Relaxed structures from a DFT study of the aqueous cleavage of the Si-O bond of Si(OH)2-O in the ring Si(OH)2O(SiH2O)3 (a cluster model of SiO2) by water (helped by H3PO4); 3 further explicit waters

They can include metastable forms and fragments. Learned potentials proposed many of the starting structures.

The reactants' complex (19 H, 14 O, 1 P and 4 Si atoms, singlet), relaxed in B3LYP-D4 in a continuum of water:
38
pbc="F F F"
O -1.78 3.642 -0.68
Si -0.61 2.533 -0.475
O -0.48 2.022 1.072
O -1.01 1.299 -1.459
Si -0.415 0.258 -2.583
O 0.964 -0.443 -2.02
Si 2.559 -0.198 -1.674
O 2.757 1.231 -0.908
Si 2.473 2.832 -0.731
O 0.857 3.098 -0.885
O -2.586 1.035 2.34
O -1.026 -0.914 3.151
P -0.059 -1.422 2.025
O 0.871 -0.225 1.588
O -1.005 -1.767 0.817
O 0.778 -2.552 2.495
O 1.965 -4.114 0.573
O -3.272 -0.26 0.101
O 0.083 -3.067 -1.072
H -1.782 4.446 -0.138
H -1.303 1.786 1.585
H -0.108 1.005 -3.819
H -1.41 -0.806 -2.781
H 3.318 -0.177 -2.94
H 2.986 -1.285 -0.779
H 3.15 3.592 -1.798
H 2.92 3.23 0.616
H -3.252 1.48 2.886
H -3.049 0.63 1.556
H -1.656 -0.162 2.909
H 0.407 0.635 1.379
H -0.574 -2.295 0.033
H 1.588 -3.613 1.337
H 1.842 -5.049 0.793
H -2.501 -0.843 0.271
H -2.972 0.324 -0.614
H 0.513 -2.36 -1.587
H 0.819 -3.524 -0.585

The products' complex (19 H, 14 O, 1 P and 4 Si atoms, singlet), relaxed in B3LYP-D4 in a continuum of water:
38
pbc="F F F"
O -0.528 0.912 1.364
Si -1.517 1.38 0.171
O -1.752 0.317 -1.033
O -2.976 1.683 0.83
Si -4.331 0.981 1.428
O -4.452 -0.569 0.913
Si -3.706 -1.993 0.602
O -2.23 -1.991 1.291
Si -0.858 -2.533 1.991
O 0.424 -2.395 0.966
O 0.048 -1.609 -1.61
O 1.888 -0.151 0.947
P 2.719 0.253 -0.231
O 3.305 1.694 -0.154
O 3.953 -0.697 -0.346
O 1.908 0.223 -1.578
O -0.903 2.796 -0.418
O 5.583 -0.35 -2.325
O 1.665 3.639 0.042
H 0.387 0.58 1.184
H -1.1 -0.388 -1.265
H -5.502 1.723 0.923
H -4.263 1.003 2.903
H -3.578 -2.165 -0.858
H -4.528 -3.068 1.196
H -1.018 -3.974 2.277
H -0.608 -1.745 3.215
H 0.141 -2.111 -0.764
H -0.066 -2.257 -2.322
H 1.003 -1.586 1.013
H 2.63 2.472 -0.092
H 4.58 -0.542 -1.134
H 1.229 -0.52 -1.655
H -1.267 3.162 -1.239
H 5.129 -0.385 -3.183
H 5.993 0.53 -2.297
H 1.857 4.329 -0.611
H 0.737 3.353 -0.142

An intermediate (19 H, 14 O, 1 P and 4 Si atoms, singlet), relaxed in B3LYP-D4 in a continuum of water:
38
pbc="F F F"
O 0.271 2.38 1.403
Si -0.46 1.312 0.328
O -1.003 0.356 1.786
O 0.408 -0.061 -0.148
Si 1.896 -0.233 -0.844
O 1.737 -0.35 -2.47
Si 0.711 -0.049 -3.717
O 0.135 1.479 -3.608
Si -0.215 2.699 -2.557
O 0.068 2.256 -1.029
O 1.02 -3.122 1.723
O -3.089 -1.06 -0.787
P -2.495 -2.225 0.097
O -2.539 -1.736 1.591
O -0.957 -2.344 -0.285
O -3.198 -3.5 -0.116
O 2.402 1.117 2.761
O -2.088 1.325 -0.139
O 0.807 -0.895 3.017
H 0.648 3.152 0.953
H -1.462 0.917 2.43
H 2.749 0.922 -0.506
H 2.466 -1.501 -0.357
H 1.472 -0.181 -4.973
H -0.418 -1 -3.655
H -1.653 3.024 -2.737
H 0.637 3.856 -2.902
H 1.847 -3.211 1.224
H 0.323 -3.054 1.04
H -2.772 -0.134 -0.555
H -1.971 -0.905 1.739
H -0.451 -1.481 -0.245
H 3.168 1.082 2.168
H 1.729 1.662 2.29
H 0.03 -0.402 2.525
H -2.319 1.916 -0.872
H 0.981 -1.761 2.502
H 1.585 -0.247 2.925

An intermediate (19 H, 14 O, 1 P and 4 Si atoms, singlet), relaxed in B3LYP-D4 in a continuum of water:
38
pbc="F F F"
O -1.167 1.342 0.962
Si 0.318 1.405 0.194
O 0.733 2.755 -0.664
O 1.088 -0.005 -0.113
Si 2.119 -0.808 -1.081
O 2.549 0.15 -2.345
Si 2.307 1.372 -3.4
O 0.704 1.651 -3.611
Si -0.772 1.774 -2.92
O -0.782 1.011 -1.438
O 1.157 -2.523 1.475
O -3.542 -2.721 -0.186
P -2.367 -1.669 0.073
O -3.163 -0.379 0.576
O -1.662 -1.336 -1.221
O -1.529 -2.235 1.186
O -1.256 -0.76 3.45
O 1.259 1.69 1.625
O 1.242 -0.482 3.027
H -1.107 1.355 1.93
H 1.418 3.313 -0.268
H 3.353 -1.134 -0.342
H 1.466 -2.018 -1.616
H 2.959 2.595 -2.89
H 2.858 0.973 -4.709
H -1.737 1.035 -3.757
H -1.148 3.186 -2.759
H 1.287 -3.351 1.963
H 0.184 -2.481 1.281
H -4.09 -2.528 -0.967
H -2.527 0.379 0.709
H -1.161 0.04 -1.39
H -1.448 -1.33 2.658
H -1.497 -1.29 4.225
H 1.327 0.386 2.49
H 1.038 2.469 2.157
H 0.251 -0.544 3.31
H 1.338 -1.283 2.386
